Relaxed structures: Al0.0625Ga0.9375P0.375Sb0.625/GaP0.25Sb0.75 on InP(001)

Each layer is strained to the substrate's lattice, and an alloy is one quasirandom cell.

Bulk Al0.0625Ga0.9375P0.375Sb0.625, strained in its (001) plane (1 Al, 15 Ga, 6 P and 10 Sb atoms), relaxed in r2SCAN+rVV10:
32
Lattice="8.3226 0 0 0 8.3226 0 0 0 11.647" pbc="T T T"
Al 8.302 8.315 0.428
Ga 8.294 4.167 0.467
Ga 4.173 4.343 0.606
Ga 4.177 8.141 0.621
Sb 2.029 4.214 2.119
Sb 6.281 4.22 2.108
Sb 2.025 8.269 2.12
Sb 6.297 8.263 2.103
Ga 2.086 2.08 3.641
Ga 6.241 2.078 3.553
Ga 6.403 6.244 3.736
Ga 1.896 6.242 3.804
Sb 4.22 2.08 5.174
Sb 8.273 2.081 5.162
Sb 4.199 6.241 5.17
P 8.258 6.243 5.196
Ga 8.181 4.312 6.599
Ga 8.18 8.174 6.6
Ga 4.336 4.168 6.742
Ga 4.335 8.316 6.745
Sb 2.055 4.203 8.059
P 6.302 4.201 8.089
Sb 2.051 8.282 8.063
P 6.303 8.284 8.092
Ga 6.371 2.084 9.344
Ga 1.907 2.084 9.533
Ga 6.262 6.239 9.456
Ga 2.085 6.24 9.659
P 8.26 2.088 10.832
P 4.2 6.245 10.833
P 8.293 6.233 10.833
Sb 4.177 2.078 10.866

A superlattice of the two layers (2 Al, 46 Ga, 13 P and 35 Sb atoms), relaxed in r2SCAN:
96
Lattice="8.3226 0 0 0 8.3226 0 0 0 35.419" pbc="T T T"
Al 0.035 0.149 0.52
Ga 0.074 4.03 0.476
Ga 4.083 4.227 0.661
Ga 4.131 8.257 0.751
Sb 6.295 4.189 2.042
Sb 6.308 8.308 2.134
Sb 2.014 4.172 2.236
Sb 2.013 8.31 2.254
Ga 6.243 2.111 3.591
Ga 6.406 6.224 3.692
Ga 2.084 2.083 3.785
Ga 1.883 6.238 3.855
Sb 4.243 2.088 5.235
Sb 8.248 2.088 5.228
Sb 4.212 6.234 5.163
P 8.233 6.235 5.203
Ga 8.169 4.323 6.624
Ga 8.163 8.161 6.615
Ga 4.341 4.186 6.765
Ga 4.342 8.299 6.757
Sb 2.053 4.21 8.064
P 6.299 4.21 8.098
Sb 2.048 8.276 8.069
P 6.299 8.273 8.099
Ga 6.368 2.085 9.321
Ga 6.263 6.237 9.444
Ga 1.907 2.089 9.535
Ga 2.081 6.235 9.667
Sb 4.197 2.083 10.846
P 8.242 2.094 10.812
P 4.222 6.237 10.807
P 8.27 6.228 10.816
Al 8.281 8.313 12.028
Ga 8.255 4.171 12.103
Ga 4.223 4.346 12.232
Ga 4.211 8.134 12.216
Sb 2.035 8.258 13.638
Sb 2.039 4.227 13.652
Sb 6.302 8.258 13.737
Sb 6.282 4.224 13.825
Ga 2.087 2.078 15.099
Ga 6.231 2.036 15.234
Ga 1.922 6.248 15.312
Ga 6.414 6.294 15.44
Sb 4.106 2.037 16.733
Sb 0.047 2.059 16.708
P 0.056 6.288 16.781
Sb 4.123 6.272 16.791
Ga 0.025 4.305 18.074
Ga 0.137 8.207 18.221
Ga 4.149 4.127 18.253
Ga 3.98 0.019 18.393
Sb 2.023 4.168 19.725
Sb 6.308 4.159 19.694
P 2.003 8.319 19.737
Sb 6.277 8.314 19.7
Ga 2.059 6.385 21.129
Ga 1.91 1.949 21.16
Ga 6.24 6.238 21.239
Ga 6.433 2.069 21.26
Sb 4.151 2.059 22.581
P 0.03 2.046 22.656
Sb 0.018 6.252 22.745
Sb 4.125 6.263 22.731
Ga 0.001 0.175 24.119
Ga 0.024 3.965 24.091
Ga 4.164 0.064 24.224
Ga 4.14 4.098 24.192
Sb 2.057 0.087 25.72
Sb 6.269 0.085 25.718
Sb 2.057 4.063 25.723
Sb 6.265 4.07 25.718
Ga 2.055 6.238 27.121
Ga 6.266 6.257 27.149
Ga 2.081 2.073 27.411
Ga 6.239 2.051 27.428
P 0.019 2.053 28.69
P 4.138 2.05 28.693
Sb 0.017 6.262 28.703
Sb 4.142 6.261 28.682
Ga 0.002 3.996 30.026
Ga 4.16 3.985 30.042
Ga 0.117 0.163 30.141
Ga 4.03 0.172 30.161
P 2.057 0.12 31.546
Sb 6.251 0.092 31.598
Sb 2.071 4.109 31.571
Sb 6.254 4.063 31.595
Ga 2.071 6.427 32.829
Ga 6.244 6.241 33.005
Ga 1.982 1.965 33.092
Ga 6.361 2.074 33.281
P 0.061 2.062 34.538
Sb 0.055 6.267 34.477
Sb 4.102 6.285 34.479
Sb 4.115 2.046 34.656
